Relaxed structures from a DFT study of the asymmetric 78.6° tilt grain boundary about [110], (0 0 1)/(-7 7 2) in CsCl-type RuAl

They can include metastable forms and reference structures, such as a clean host or a free molecule. Learned potentials proposed many of the starting structures, and made any amorphous part.

A form of the boundary (166 Al and 166 Ru atoms), relaxed in r2SCAN:
332
Lattice="4.2186 0 0.0012 0 21.1982 0.0136 -0.0045 -5.4704 49.9687" pbc="T T T"
Al 1.054 1.057 0.008
Al 3.164 3.17 0.018
Al 1.054 5.287 0.02
Al 3.164 7.408 0.017
Al 1.054 9.534 0.007
Ru 3.163 1.061 1.501
Ru 1.055 3.174 1.512
Ru 3.164 5.289 1.514
Ru 1.055 7.407 1.503
Ru 3.164 9.529 1.49
Ru 1.055 11.657 1.475
Ru 3.164 13.785 1.464
Ru 1.055 15.911 1.465
Ru 3.164 18.03 1.474
Ru 1.055 20.146 1.486
Al 1.055 13.784 2.943
Al 1.054 1.068 2.998
Al 3.164 3.179 3.008
Al 1.054 5.285 3.007
Al 3.164 7.402 2.991
Al 1.054 9.525 2.972
Al 3.164 11.65 2.953
Al 3.165 15.909 2.951
Al 1.054 18.036 2.965
Al 3.165 20.15 2.981
Ru 1.055 11.652 4.427
Ru 3.164 13.775 4.419
Ru 1.056 15.909 4.429
Ru 3.163 18.033 4.449
Ru 3.164 1.071 4.499
Ru 1.055 3.18 4.513
Ru 3.163 5.291 4.507
Ru 1.055 7.401 4.483
Ru 3.163 9.517 4.457
Ru 1.055 20.155 4.471
Al 1.054 9.528 5.937
Al 3.165 11.639 5.904
Al 1.054 13.784 5.89
Al 3.165 15.91 5.895
Al 1.053 18.037 5.933
Al 1.054 1.069 5.994
Al 3.165 3.186 6.017
Al 1.054 5.296 6.013
Al 3.165 7.397 5.98
Al 3.165 20.149 5.964
Ru 3.164 9.523 7.413
Ru 1.056 11.663 7.375
Ru 3.163 13.775 7.352
Ru 1.056 15.918 7.381
Ru 3.161 18.013 7.428
Ru 3.164 1.066 7.504
Ru 1.056 3.197 7.523
Ru 3.164 5.303 7.521
Ru 1.056 7.423 7.473
Ru 1.056 20.124 7.458
Al 3.165 11.647 8.822
Al 1.054 13.802 8.789
Al 3.165 15.884 8.793
Al 1.055 1.046 8.944
Al 1.055 9.57 8.877
Al 3.167 20.071 8.908
Al 3.164 3.216 8.993
Al 1.055 5.373 9.029
Al 3.166 7.402 8.984
Al 1.05 17.974 8.953
Ru 1.055 11.797 10.338
Ru 3.164 13.84 10.303
Ru 1.06 -1.091 10.39
Ru 3.164 9.585 10.379
Ru 1.056 15.843 10.36
Ru 3.165 1.072 10.45
Ru 1.054 3.186 10.496
Ru 1.056 7.499 10.482
Ru 3.165 5.293 10.627
Ru 3.155 17.706 10.606
Al 3.17 -1.094 11.606
Al 1.055 9.769 11.641
Al 3.165 11.766 11.711
Al 1.055 13.746 11.942
Ru 1.056 1.144 11.98
Al 3.163 3.217 11.977
Al 3.167 7.454 11.973
Al 1.056 5.551 12.122
Ru 3.167 15.354 12.219
Al 1.059 16.72 12.683
Ru 3.169 18.101 13.083
Ru 1.058 8.138 13.367
Al 1.06 19.593 13.383
Ru 1.057 11.546 13.5
Al 3.167 9.88 13.577
Ru 3.168 -0.216 13.806
Ru 3.169 5.549 13.883
Al 3.168 13.169 14.093
Ru 3.168 2.432 14.249
Al 1.059 1.056 14.335
Ru 1.059 14.613 14.277
Al 1.059 3.902 14.484
Al 3.169 16.064 14.775
Ru 1.06 17.549 15.043
Al 1.059 6.635 15.204
Ru 3.168 8.118 15.262
Al 3.169 18.992 15.502
Al 1.058 9.699 15.557
Ru 1.059 -0.832 15.848
Ru 3.167 11.172 15.755
Al 1.058 12.649 16.056
Al 3.168 0.643 16.187
Ru 1.059 2.167 16.428
Ru 3.168 14.116 16.436
Al 3.168 3.542 16.554
Al 1.059 15.586 16.752
Ru 1.059 4.942 16.895
Ru 3.168 17.033 17.147
Al 3.168 6.434 17.166
Ru 1.058 7.864 17.41
Al 1.059 18.458 17.499
Al 3.168 9.327 17.602
Ru 3.168 -1.254 17.865
Ru 1.059 10.785 17.903
Al 1.059 0.232 18.16
Al 3.168 12.22 18.185
Ru 3.168 1.685 18.45
Ru 1.059 13.683 18.508
Al 1.058 3.117 18.766
Ru 3.167 4.579 18.921
Al 3.168 15.129 18.853
Al 1.058 6.036 19.243
Ru 1.059 16.58 19.197
Ru 3.168 7.494 19.497
Al 3.168 18.034 19.541
Al 1.059 8.939 19.745
Ru 1.059 -1.683 19.868
Ru 3.168 10.372 20.011
Al 3.168 -0.205 20.192
Al 1.059 11.815 20.299
Ru 1.059 1.243 20.506
Ru 3.169 13.258 20.611
Al 3.168 2.729 20.771
Al 1.059 14.703 20.926
Ru 1.058 4.177 21.048
Al 3.168 5.615 21.29
Ru 3.169 16.162 21.261
Ru 1.059 7.075 21.584
Al 1.059 17.626 21.582
Ru 3.169 -2.105 21.907
Al 3.168 8.52 21.853
Ru 1.059 9.958 22.123
Al 1.059 -0.64 22.234
Al 3.168 11.396 22.4
Ru 3.169 0.834 22.537
Ru 1.059 12.844 22.696
Al 1.059 2.304 22.836
Al 3.169 14.293 23.006
Ru 3.168 3.751 23.117
Ru 1.06 15.755 23.321
Al 1.059 5.201 23.396
Al 3.17 17.217 23.642
Ru 3.169 6.644 23.662
Al 1.06 8.094 23.948
Ru 1.06 -2.517 23.959
Ru 3.17 9.538 24.216
Al 3.169 -1.047 24.276
Al 1.061 10.979 24.496
Ru 1.059 0.418 24.589
Ru 3.17 12.43 24.775
Al 3.168 1.881 24.897
Al 1.061 13.879 25.075
Ru 1.059 3.33 25.197
Ru 3.17 15.342 25.383
Al 3.168 4.781 25.476
Al 1.06 16.807 25.696
Ru 1.059 6.222 25.756
Al 3.169 7.666 26.024
Ru 3.169 18.277 26.013
Al 1.059 -1.457 26.33
Ru 1.06 9.116 26.31
Al 3.169 10.559 26.576
Ru 3.168 0.005 26.652
Ru 1.06 12.008 26.856
Al 1.06 1.467 26.966
Al 3.17 13.456 27.136
Ru 3.17 2.916 27.276
Ru 1.06 14.925 27.435
Al 1.06 4.364 27.572
Al 3.17 16.4 27.739
Ru 3.17 5.802 27.849
Al 1.061 7.24 28.119
Ru 1.06 17.865 28.065
Al 3.17 -1.866 28.39
Ru 3.17 8.685 28.388
Ru 1.06 -0.403 28.711
Al 1.061 10.145 28.683
Ru 3.171 11.583 28.924
Al 3.17 1.057 29.046
Al 1.061 13.031 29.201
Ru 1.06 2.502 29.361
Ru 3.17 14.517 29.466
Al 3.17 3.945 29.674
Al 1.061 15.964 29.78
Ru 1.061 5.388 29.961
Ru 3.17 17.443 30.104
Al 3.17 6.821 30.227
Al 1.061 -2.274 30.431
Ru 1.061 8.266 30.475
Al 3.17 9.724 30.729
Ru 3.17 -0.82 30.775
Al 1.061 0.631 31.119
Ru 1.061 11.181 31.051
Al 3.171 12.643 31.207
Ru 3.17 2.077 31.464
Ru 1.061 14.075 31.522
Al 1.061 3.54 31.787
Al 3.17 15.528 31.813
Ru 3.17 4.975 32.07
Ru 1.061 17.014 32.108
Al 1.061 6.433 32.37
Al 3.17 -2.698 32.473
Ru 3.171 7.896 32.562
Ru 1.06 -1.273 32.826
Al 1.061 9.326 32.806
Ru 3.17 10.818 33.077
Al 3.17 0.174 33.22
Al 1.061 12.218 33.418
Ru 1.061 1.644 33.536
Ru 3.17 13.593 33.544
Al 1.061 15.117 33.786
Al 3.171 3.111 33.916
Ru 3.169 16.592 34.125
Ru 1.061 4.588 34.218
Al 3.171 6.061 34.416
Al 1.06 -3.232 34.47
Ru 1.061 7.642 34.711
Al 3.17 9.125 34.768
Ru 3.169 -1.79 34.929
Al 1.06 -0.304 35.197
Al 3.17 11.858 35.488
Al 3.17 14.704 35.637
Ru 3.17 1.147 35.695
Ru 1.06 13.328 35.723
Al 1.061 2.591 35.879
Ru 1.06 10.211 36.089
Ru 1.061 15.975 36.166
Al 1.062 5.88 36.396
Ru 3.172 4.214 36.473
Al 3.169 -3.833 36.59
Ru 3.17 7.622 36.605
Ru 1.06 -2.341 36.889
Al 3.17 -0.96 37.29
Ru 1.061 0.406 37.753
Al 3.172 10.209 37.851
Al 3.174 2.013 38.03
Al 1.062 8.306 37.999
Al 1.066 12.543 37.996
Ru 3.172 14.616 37.992
Al 1.064 3.994 38.262
Al 3.174 5.991 38.331
Al 1.059 16.854 38.366
Ru 1.064 10.467 39.345
Ru 1.074 -1.946 39.367
Ru 3.172 8.261 39.49
Ru 3.175 12.574 39.476
Ru 1.064 14.687 39.522
Ru 3.173 -0.083 39.612
Ru 3.173 3.962 39.634
Ru 1.064 6.175 39.594
Ru 3.168 16.851 39.583
Ru 1.065 1.92 39.669
Al 3.174 10.387 40.943
Al 3.179 -2.214 41.02
Al 1.063 8.358 40.988
Al 1.065 12.544 40.979
Al 3.174 14.714 41.028
Al 1.062 -4.311 41.065
Al 3.174 6.19 41.095
Al 1.063 -0.125 41.179
Al 3.175 1.958 41.183
Al 1.064 4.113 41.151
Ru 3.173 12.563 42.449
Ru 3.173 -4.364 42.514
Ru 1.068 -2.253 42.545
Ru 3.172 8.337 42.499
Ru 1.065 10.457 42.451
Ru 1.065 14.694 42.468
Ru 3.173 -0.158 42.591
Ru 1.066 1.985 42.62
Ru 3.173 4.097 42.597
Ru 1.065 6.237 42.559
Al 1.064 -4.389 44.008
Al 3.176 -2.277 44.039
Al 3.175 6.232 44.035
Al 1.064 8.363 43.992
Al 3.175 10.464 43.959
Al 1.064 12.574 43.956
Al 3.174 14.691 43.978
Al 1.064 -0.15 44.077
Al 3.175 1.975 44.082
Al 1.064 4.121 44.069
Ru 3.174 -4.395 45.501
Ru 1.065 -2.273 45.523
Ru 3.173 -0.149 45.544
Ru 3.174 4.108 45.545
Ru 1.065 6.242 45.515
Ru 3.174 8.358 45.49
Ru 1.066 10.469 45.465
Ru 3.173 12.58 45.459
Ru 1.065 14.689 45.473
Ru 1.065 1.985 45.553
Al 1.064 -4.39 46.991
Al 3.174 -2.276 47.008
Al 1.064 -0.15 47.022
Al 3.174 1.976 47.029
Al 1.064 4.11 47.019
Al 3.175 6.235 47
Al 1.064 8.358 46.981
Al 3.175 10.475 46.965
Al 1.065 12.581 46.965
Al 3.175 14.692 46.975
Ru 3.174 -4.386 48.487
Ru 1.065 -2.27 48.499
Ru 3.174 -0.151 48.508
Ru 1.065 1.975 48.508
Ru 3.174 4.103 48.498
Ru 1.065 6.231 48.483
Ru 3.174 8.353 48.469
Ru 1.065 10.471 48.459
Ru 3.174 12.586 48.46
Ru 1.065 14.699 48.471
Al 3.174 6.226 49.966
Al 1.065 8.352 49.955
Al 3.175 10.473 49.952
Al 1.065 12.59 49.955
Al 3.175 14.703 49.964

A form of the boundary (166 Al and 166 Ru atoms), relaxed in r2SCAN:
332
Lattice="4.2186 0 0.0008 0 21.1982 0.0133 -0.0066 1.1933 49.9269" pbc="T T T"
Ru 3.164 1.051 0.016
Ru 1.055 3.159 0.044
Ru 1.054 7.397 0.044
Ru 3.164 9.531 0.017
Ru 3.164 5.272 0.055
Al 1.055 13.792 1.431
Al 3.164 15.928 1.431
Al 1.054 1.065 1.52
Al 3.164 3.161 1.542
Al 1.055 5.271 1.544
Al 3.164 7.388 1.527
Al 1.054 9.512 1.495
Al 3.164 11.651 1.457
Al 1.055 18.054 1.454
Al 3.164 20.163 1.491
Ru 1.054 11.636 2.923
Ru 3.164 13.782 2.896
Ru 1.054 15.926 2.894
Ru 3.164 18.058 2.937
Ru 3.164 1.08 3.035
Ru 3.164 5.271 3.048
Ru 1.055 7.376 3.022
Ru 3.164 9.502 2.975
Ru 1.055 20.176 2.995
Ru 1.054 3.175 3.053
Al 3.164 11.622 4.394
Al 1.055 13.777 4.353
Al 3.164 15.931 4.365
Al 1.055 18.069 4.422
Al 1.055 1.096 4.548
Al 3.164 7.366 4.518
Al 1.054 9.482 4.459
Al 3.164 20.194 4.49
Al 3.163 3.183 4.569
Al 1.054 5.262 4.563
Ru 1.055 11.617 5.845
Ru 3.165 13.768 5.794
Ru 1.055 15.922 5.804
Ru 3.163 9.477 5.941
Ru 3.164 18.072 5.894
Ru 1.055 7.364 6.026
Ru 1.054 20.199 6.011
Ru 3.164 1.113 6.074
Ru 1.054 3.183 6.118
Ru 3.164 5.269 6.088
Al 1.055 13.769 7.211
Al 3.164 15.917 7.233
Al 3.165 11.602 7.3
Al 1.055 18.075 7.347
Al 1.054 9.485 7.426
Al 3.164 7.376 7.536
Al 3.164 20.202 7.455
Al 1.054 1.081 7.601
Al 1.054 5.273 7.628
Al 3.164 3.203 7.658
Ru 3.164 13.753 8.687
Ru 1.054 15.936 8.692
Ru 1.055 11.651 8.759
Ru 3.164 18.1 8.849
Ru 3.164 9.526 8.919
Ru 3.162 1.003 9.145
Ru 3.164 5.305 9.148
Ru 1.055 7.428 9.058
Ru 1.055 20.143 9.096
Ru 1.055 3.126 9.246
Al 1.055 13.848 9.925
Al 3.164 15.874 9.998
Al 3.164 11.622 10.209
Al 1.054 17.833 10.26
Al 1.055 9.653 10.406
Al 3.164 7.559 10.506
Al 1.055 5.307 10.641
Ru 3.165 20.056 10.587
Al 1.053 1.071 10.694
Al 3.164 3.279 10.768
Ru 1.054 12.136 11.598
Al 3.164 13.897 11.758
Ru 1.054 15.524 11.757
Ru 3.164 5.621 12.045
Ru 3.164 9.712 11.985
Ru 1.056 7.575 12.144
Al 3.164 17.027 12.343
Ru 1.054 3.155 12.531
Ru 1.055 18.49 12.535
Ru 1.055 21.162 12.879
Al 3.164 19.755 12.992
Al 3.164 1.429 13.124
Al 1.055 10.394 13.201
Ru 3.164 12.026 13.362
Al 1.054 13.602 13.706
Al 3.164 4.144 13.884
Ru 1.054 5.72 13.893
Ru 3.164 15.022 13.95
Al 3.164 7.262 14.088
Al 1.055 16.475 14.23
Ru 3.164 17.898 14.637
Ru 1.054 8.568 14.689
Al 1.054 19.382 14.898
Al 3.164 10.149 15.067
Ru 3.164 20.884 15.111
Al 1.054 1.051 15.228
Ru 1.054 11.603 15.393
Ru 3.164 2.455 15.59
Al 3.164 13.1 15.699
Al 1.055 3.947 15.877
Ru 1.054 14.56 16.021
Ru 3.164 5.383 16.071
Al 3.164 15.99 16.334
Al 1.055 6.76 16.439
Ru 1.054 17.47 16.613
Ru 3.164 8.242 16.685
Al 3.164 18.961 16.922
Al 1.055 9.721 17.112
Ru 1.055 20.405 17.171
Ru 3.164 11.191 17.432
Al 3.164 0.628 17.473
Ru 1.055 2.086 17.629
Al 1.055 12.657 17.745
Al 3.164 3.55 17.948
Ru 3.164 14.114 18.07
Ru 1.055 4.974 18.245
Al 1.055 15.58 18.369
Al 3.164 6.417 18.511
Ru 3.164 17.047 18.669
Ru 1.055 7.857 18.832
Al 1.055 18.514 18.942
Al 3.164 9.294 19.129
Ru 3.164 19.962 19.252
Ru 1.055 10.771 19.484
Al 1.055 21.439 19.503
Ru 3.164 1.685 19.772
Al 3.164 12.232 19.802
Al 1.055 3.113 20.029
Ru 1.055 13.694 20.116
Ru 3.165 4.57 20.33
Al 3.164 15.16 20.419
Al 1.055 6.012 20.627
Ru 1.054 16.623 20.713
Ru 3.165 7.457 20.921
Al 3.164 18.079 21.016
Al 1.055 8.901 21.229
Ru 1.055 19.543 21.292
Ru 3.165 10.358 21.54
Al 3.165 21.008 21.58
Ru 1.055 1.256 21.854
Al 1.056 11.819 21.864
Al 3.165 2.704 22.135
Ru 3.165 13.28 22.17
Ru 1.055 4.149 22.417
Al 1.056 14.744 22.476
Al 3.164 5.599 22.711
Ru 3.165 16.199 22.776
Ru 1.056 7.05 23.008
Al 1.056 17.659 23.068
Al 3.165 8.501 23.311
Ru 3.165 19.117 23.36
Ru 1.055 9.956 23.618
Al 1.056 20.572 23.641
Ru 3.165 0.826 23.931
Al 3.165 11.412 23.926
Al 1.056 2.28 24.211
Ru 1.055 12.872 24.236
Ru 3.166 3.731 24.499
Al 3.165 14.329 24.541
Al 1.056 5.182 24.787
Ru 1.056 15.784 24.843
Ru 3.166 6.638 25.083
Al 3.165 17.241 25.14
Al 1.057 8.094 25.385
Ru 1.056 18.692 25.427
Ru 3.166 9.551 25.69
Al 3.165 20.143 25.715
Al 1.057 11.011 26.001
Ru 1.056 21.596 25.995
Al 3.166 1.851 26.285
Ru 3.166 12.467 26.308
Ru 1.057 3.306 26.566
Al 1.057 13.921 26.616
Al 3.166 4.763 26.858
Ru 3.166 15.373 26.918
Ru 1.057 6.223 27.15
Al 1.057 16.824 27.215
Al 3.166 7.679 27.45
Ru 3.166 18.274 27.51
Ru 1.057 9.143 27.756
Al 1.057 19.719 27.791
Al 3.166 10.604 28.062
Ru 3.166 21.167 28.072
Al 1.057 1.415 28.346
Ru 1.056 12.065 28.387
Ru 3.166 2.88 28.634
Al 3.166 13.522 28.697
Al 1.058 4.344 28.91
Ru 1.057 14.966 29.005
Ru 3.167 5.8 29.213
Al 3.166 16.411 29.299
Al 1.058 7.263 29.508
Ru 1.057 17.853 29.596
Ru 3.166 8.728 29.81
Al 3.166 19.31 29.897
Al 1.057 10.191 30.125
Ru 1.057 20.738 30.154
Al 3.167 0.984 30.424
Ru 3.167 11.652 30.442
Ru 1.057 2.461 30.675
Al 1.057 13.129 30.797
Al 3.167 3.908 30.984
Ru 3.167 14.566 31.094
Ru 1.057 5.376 31.257
Al 1.058 16.006 31.416
Al 3.167 6.843 31.557
Ru 3.167 17.449 31.681
Ru 1.057 8.309 31.856
Al 1.057 18.873 31.978
Al 3.167 9.766 32.182
Ru 3.167 20.336 32.297
Ru 1.057 11.232 32.494
Al 1.058 21.795 32.453
Ru 3.167 2.018 32.755
Al 3.166 12.702 32.814
Al 1.058 3.462 33.004
Ru 1.057 14.181 33.241
Ru 3.167 4.953 33.313
Al 3.167 15.663 33.487
Al 1.058 6.433 33.592
Ru 3.167 7.863 33.905
Ru 1.057 17.039 33.855
Al 3.167 18.476 34.049
Al 1.058 9.323 34.227
Ru 1.058 19.967 34.337
Ru 3.167 10.82 34.533
Al 3.167 21.372 34.698
Ru 1.058 1.539 34.815
Al 1.058 12.274 34.859
Al 3.167 3.041 35.028
Ru 3.168 13.855 35.237
Ru 1.058 4.525 35.289
Al 3.167 5.948 35.696
Al 1.058 15.16 35.838
Ru 1.058 7.401 35.976
Ru 3.167 16.703 36.033
Al 1.058 18.279 36.042
Al 3.167 8.821 36.22
Ru 1.058 10.396 36.564
Al 3.166 12.029 36.725
Al 1.058 20.994 36.802
Al 1.057 2.668 36.934
Ru 3.167 1.261 37.047
Ru 3.167 3.932 37.391
Ru 3.167 19.268 37.395
Al 1.058 5.396 37.584
Ru 3.166 14.847 37.783
Ru 1.057 12.711 37.941
Ru 1.057 16.802 37.881
Ru 3.167 6.899 38.169
Al 1.058 8.526 38.168
Ru 3.167 10.287 38.328
Al 1.057 19.143 39.158
Al 3.169 21.352 39.232
Ru 1.056 2.367 39.339
Al 3.167 17.115 39.285
Al 1.057 14.864 39.42
Al 3.167 12.77 39.52
Al 3.167 4.589 39.666
Al 1.057 10.8 39.717
Al 1.058 6.549 39.928
Al 3.166 8.574 40.001
Ru 3.166 19.297 40.68
Ru 3.167 2.28 40.83
Ru 1.058 17.117 40.778
Ru 1.06 21.42 40.781
Ru 3.167 14.995 40.868
Ru 1.057 12.897 41.007
Ru 1.057 4.323 41.077
Ru 3.167 6.487 41.234
Ru 1.057 8.67 41.239
Ru 3.166 10.772 41.167
Al 3.167 17.15 42.298
Al 1.058 19.22 42.268
Al 3.168 21.341 42.325
Al 1.057 15.046 42.391
Al 1.058 2.221 42.471
Al 3.167 12.938 42.5
Al 3.167 4.348 42.58
Al 1.057 10.82 42.626
Al 1.058 6.506 42.694
Al 3.166 8.654 42.715
Ru 1.058 17.153 43.838
Ru 3.167 19.24 43.808
Ru 3.167 2.224 43.915
Ru 3.167 15.058 43.9
Ru 1.057 21.31 43.852
Ru 1.057 4.351 44.032
Ru 1.058 12.946 43.985
Ru 3.167 6.501 44.122
Ru 1.057 8.655 44.132
Ru 3.166 10.806 44.081
Al 1.057 2.229 45.436
Al 1.057 15.057 45.408
Al 3.167 17.161 45.363
Al 1.058 19.24 45.357
Al 3.167 21.326 45.378
Al 3.166 4.354 45.504
Al 1.057 10.801 45.532
Al 3.167 12.941 45.467
Al 1.057 6.492 45.561
Al 3.166 8.646 45.573
Ru 3.166 2.247 46.932
Ru 3.167 15.047 46.904
Ru 1.057 17.152 46.878
Ru 3.167 19.248 46.873
Ru 1.058 21.343 46.891
Ru 1.057 4.365 46.989
Ru 3.167 6.497 47.032
Ru 1.057 8.641 47.03
Ru 3.167 10.786 47.003
Ru 1.058 12.921 46.951
Al 1.057 2.26 48.435
Al 3.167 12.911 48.431
Al 1.058 15.035 48.399
Al 3.167 17.152 48.382
Al 1.058 19.261 48.384
Al 3.167 21.358 48.406
Al 3.166 4.368 48.472
Al 1.057 6.494 48.495
Al 3.167 8.631 48.495
Al 1.058 10.771 48.469
Ru 1.057 12.892 49.909
Ru 3.167 15.026 49.882
Ru 1.058 17.151 49.871
Ru 3.167 19.264 49.882
Ru 1.058 21.372 49.91
